Relaxed structures from a DFT study of the reaction O-SiMe2(NMe2)* + NH2 → O-SiMe2(NMeCH2)* + NH3 (hydrogen abstraction by a radical; following O-H* + SiMe2(NMe2)2 → O-SiMe2(NMe2)* + HNMe2; the grafted Si is bonded to one O of the surface) on α-cristobalite SiO2(101) with 4.9 single silanols per nm²

They can include metastable forms and reference structures, such as a clean host or a free molecule. Learned potentials proposed many of the starting structures, and made any amorphous part.

A slab (C4H26NO64Si33, net moment 1 μB), relaxed in r2SCAN+rVV10 with the first 40 atoms held:
128
Lattice="12.8567 0 0 -2.0524 12.6918 0 0 0 27.5" pbc="T T F"
H 7.08 2.814 6
H 3.353 5.987 6
H -0.375 9.16 6
H 8.755 12.333 6
H 1.73 0.184 6.474
H 10.859 3.357 6.474
H 7.132 6.53 6.474
H 3.405 9.703 6.474
O 5.86 1.102 7.332
O 2.133 4.275 7.332
O 11.262 7.448 7.332
O 7.535 10.621 7.332
Si 6.589 2.542 7.355
Si 2.862 5.715 7.355
Si -0.866 8.888 7.355
Si 8.264 12.061 7.355
Si 2.254 0.295 7.843
O 9.267 0.518 7.773
Si 11.383 3.467 7.843
O 5.539 3.691 7.773
Si 7.656 6.64 7.843
O 1.812 6.864 7.773
Si 3.929 9.813 7.843
O 10.941 10.037 7.773
O 0 2.816 7.898
O 9.129 5.989 7.898
O 5.402 9.162 7.898
O 1.675 12.335 7.898
Si 5.232 0.017 8.345
O 2.383 1.84 8.29
Si 1.505 3.19 8.345
O 11.512 5.013 8.29
Si 10.634 6.363 8.345
O 7.785 8.186 8.29
Si 6.907 9.536 8.345
O 4.058 11.358 8.29
O 7.806 2.577 8.414
O 4.078 5.75 8.414
O 0.351 8.923 8.414
O 9.481 12.096 8.414
Si 9.109 1.723 8.845
O 10.408 2.679 8.861
Si 5.377 4.89 8.854
O 6.679 5.848 8.863
Si 1.648 8.064 8.852
O 2.953 9.017 8.865
Si 10.78 11.238 8.852
O -0.774 12.193 8.864
O 5.265 0.64 9.833
O 1.535 3.833 9.822
O 10.656 7.009 9.822
O 6.897 10.159 9.838
O 8.938 1.145 10.338
O 5.19 4.299 10.346
O 1.427 7.49 10.345
O 10.583 10.67 10.353
O 0.095 2.156 11.232
O 9.169 5.368 11.227
O 1.753 11.655 11.235
Si 4.593 0.38 11.273
Si 0.87 3.578 11.263
Si 9.98 6.768 11.261
O 5.481 8.51 11.316
Si 6.253 9.933 11.301
O 3.568 1.586 11.599
O -0.158 4.775 11.602
O 8.979 7.985 11.606
O 5.242 11.14 11.659
Si 9.415 1.388 11.864
Si 5.666 4.502 11.882
Si 1.923 7.67 11.876
Si 11.07 10.871 11.885
O 10.878 0.76 12.13
O 7.142 3.897 12.127
O 3.389 7.033 12.064
O -0.319 10.245 12.112
O 9.551 2.958 12.215
O 5.775 6.066 12.254
O 2.054 9.231 12.274
O -1.66 12.434 12.273
O 5.729 0.386 12.424
Si 12.426 1.126 12.373
O 2.031 3.59 12.391
Si 8.681 4.309 12.36
O 11.14 6.761 12.389
Si 4.917 7.429 12.391
O 7.438 9.969 12.406
Si 1.227 10.612 12.365
Si 3.347 2.714 12.741
Si -0.397 5.897 12.747
O 8.338 0.636 12.791
O 4.623 3.702 12.829
O 0.875 6.892 12.834
Si 8.753 9.099 12.759
O 10.024 10.097 12.845
Si 5.05 12.292 12.786
O -0.207 1.814 13.838
O 8.902 4.985 13.828
O 1.431 11.301 13.833
O 5 8.024 13.894
H 0.701 1.781 14.171
O 2.996 1.988 14.159
H 9.802 4.93 14.177
O -0.749 5.173 14.163
O 8.435 8.384 14.186
H 2.299 11.166 14.231
O 4.888 11.647 14.249
H 3.346 1.099 14.291
H -0.375 4.299 14.318
H 8.736 7.477 14.308
H 5.872 8.217 14.253
H 8.534 12.112 14.303
C 8.3 11.948 15.36
H 10.147 1.784 15.549
H 8.224 10.876 15.536
N 7.066 12.627 15.742
C 9.203 1.316 15.788
Si 5.549 11.793 15.774
H 6.568 9.533 15.879
H 8.313 1.901 15.951
H 9.132 12.332 15.958
H 6.097 1.011 16.259
H 4.862 9.501 16.319
C 5.786 10.073 16.418
C 6.374 0.082 16.762
H 3.407 12.192 16.902
H 6.069 10.087 17.473
H 6.76 0.337 17.751
